Relaxed structures from a DFT study of gaseous SbS2; name: antimony disulfide

They can include metastable forms and fragments. An ion may have rearranged or come apart. Learned potentials proposed many of the starting structures.

The neutral form of SbS2 (2 S and 1 Sb atoms, doublet), relaxed in ωB97X-D3(BJ):
3
pbc="F F F"
Sb -0.608 0.27 0.135
S 0.347 0.816 -1.776
S 0.261 -1.085 1.642

The cation of SbS2 (2 S and 1 Sb atoms, charge +1, singlet), relaxed in ωB97X-D3(BJ):
3
pbc="F F F"
Sb -1.191 0.562 0.272
S 0.615 0.223 -1.094
S 0.576 -0.785 0.823

The anion of SbS2 (2 S and 1 Sb atoms, charge -1, singlet), relaxed in ωB97X-D3(BJ):
3
pbc="F F F"
Sb -0.75 0.186 -0.334
S 0.984 1.625 -0.241
S -0.234 -1.811 0.576
